Relaxed crystal structures

CuInTe2 (I-42d), relaxed in PBE:
{"group": "I-42d", "cell": {"a": 6.295, "c": 12.632}, "sites": [["Cu", "4a", 0, 0, 0], ["In", "4b", 0, 0, 0.5], ["Te", "8d", 0.2147, 0.25, 0.125]]}

CuGaTe2 (I-42d), relaxed in PBE:
{"group": "I-42d", "cell": {"a": 6.096, "c": 12.17}, "sites": [["Cu", "4a", 0, 0, 0], ["Ga", "4b", 0, 0, 0.5], ["Te", "8d", 0.2368, 0.25, 0.125]]}

KCuTe (P63/mmc), relaxed in PBE:
{"group": "P6_3/mmc", "cell": {"a": 4.478, "c": 10.25}, "sites": [["K", "2a", 0, 0, 0], ["Cu", "2d", "1/3", "2/3", 0.75], ["Te", "2c", "1/3", "2/3", 0.25]]}

KCuZrTe3 (Cmcm), relaxed in PBE:
{"group": "Cmcm", "cell": {"a": 4.133, "b": 16.144, "c": 10.932}, "sites": [["K", "4c", 0, 0.7529, 0.25], ["Zr", "4a", 0, 0, 0], ["Cu", "4c", 0, 0.471, 0.25], ["Te", "4c", 0, 0.0709, 0.25], ["Te", "8f", 0, 0.377, 0.056]]}

KCuHfTe3 (Cmcm), relaxed in PBE:
{"group": "Cmcm", "cell": {"a": 4.129, "b": 16.079, "c": 10.911}, "sites": [["K", "4c", 0, 0.753, 0.25], ["Hf", "4a", 0, 0, 0], ["Cu", "4c", 0, 0.4696, 0.25], ["Te", "4c", 0, 0.0699, 0.25], ["Te", "8f", 0, 0.3773, 0.0536]]}

BaCuScTe3 (Cmcm), relaxed in PBE:
{"group": "Cmcm", "cell": {"a": 4.348, "b": 14.827, "c": 11.065}, "sites": [["Ba", "4c", 0, 0.7535, 0.25], ["Sc", "4a", 0, 0, 0], ["Cu", "4c", 0, 0.4667, 0.25], ["Te", "4c", 0, 0.0688, 0.25], ["Te", "8f", 0, 0.3682, 0.0523]]}

Cu2SiTe3 (Cc), relaxed in PBE:
{"group": "Cc", "cell": {"a": 7.291, "b": 12.701, "c": 7.325, "beta": 108.99}, "sites": [["Cu", "4a", 0.378, 0.2469, 0.625], ["Cu", "4a", 0.3935, 0.4151, 0.1302], ["Si", "4a", 0.3701, 0.085, 0.1103], ["Te", "4a", 0.0116, 0.4161, -0.0046], ["Te", "4a", 0.0011, 0.085, 0.0028], ["Te", "4a", 0.505, 0.248, -0.0039]]}

Cu3VTe4 (P-43m), relaxed in PBE:
{"group": "P-43m", "cell": {"a": 5.951}, "sites": [["V", "1a", 0, 0, 0], ["Cu", "3d", 0.5, 0, 0], ["Te", "4e", 0.2505, 0.2505, 0.2505]]}

Cs2CuVTe4 (Fddd), relaxed in PBE:
{"group": "Fddd", "origin": 1, "cell": {"a": 6.025, "b": 15.721, "c": 27.075}, "sites": [["V", "8a", 0, 0, 0], ["Cu", "8b", 0, 0, 0.5], ["Cs", "16g", 0, 0, 0.3192], ["Te", "32h", 0.239, 0.093, 0.0546]]}

CsCu2VTe4 (Ama2), relaxed in PBE:
{"group": "Ama2", "cell": {"a": 8.302, "b": 21.362, "c": 5.973}, "sites": [["Cs", "4b", 0.25, 0.8128, 0.25], ["V", "4b", 0.25, 0.0983, 0.011], ["Cu", "4a", 0, 0, 0.0041], ["Cu", "4b", 0.25, 0.1, 0.5117], ["Te", "4b", 0.25, 0.0004, 0.2643], ["Te", "4b", 0.25, 0.1961, 0.2484], ["Te", "8c", 0.5014, 0.1013, 0.7678]]}

Cu2WTe4 (I-42m), relaxed in PBE:
{"group": "I-42m", "cell": {"a": 5.819, "c": 12.496}, "sites": [["W", "2a", 0, 0, 0], ["Cu", "4c", 0, 0.5, 0], ["Te", "8i", 0.2488, 0.2488, 0.1267]]}

KCuZnTe2 (I-4m2), relaxed in PBE:
{"group": "I-4m2", "cell": {"a": 4.299, "c": 15.173}, "sites": [["K", "2a", 0, 0, 0], ["Cu", "2c", 0, 0.5, 0.25], ["Zn", "2d", 0, 0.5, 0.75], ["Te", "4e", 0, 0, 0.3587]]}

KCuZnTe2 (Cccm), relaxed in PBE:
{"group": "Cccm", "cell": {"a": 5.657, "b": 15.302, "c": 6.572}, "sites": [["K", "4f", 0.25, 0.75, 0], ["Cu", "4a", 0, 0, 0.25], ["Zn", "4b", 0, 0.5, 0.25], ["Te", "8l", 0.2464, 0.1062, 0]]}

RbCuSc2Te4 (Cmcm), relaxed in PBE:
{"group": "Cmcm", "cell": {"a": 4.255, "b": 14.916, "c": 15.099}, "sites": [["Rb", "4c", 0, 0.1191, 0.25], ["Sc", "8f", 0, 0.3702, 0.0674], ["Cu", "4c", 0, 0.8345, 0.25], ["Te", "8f", 0, 0.7418, 0.1028], ["Te", "4c", 0, 0.434, 0.25], ["Te", "4a", 0, 0, 0]]}
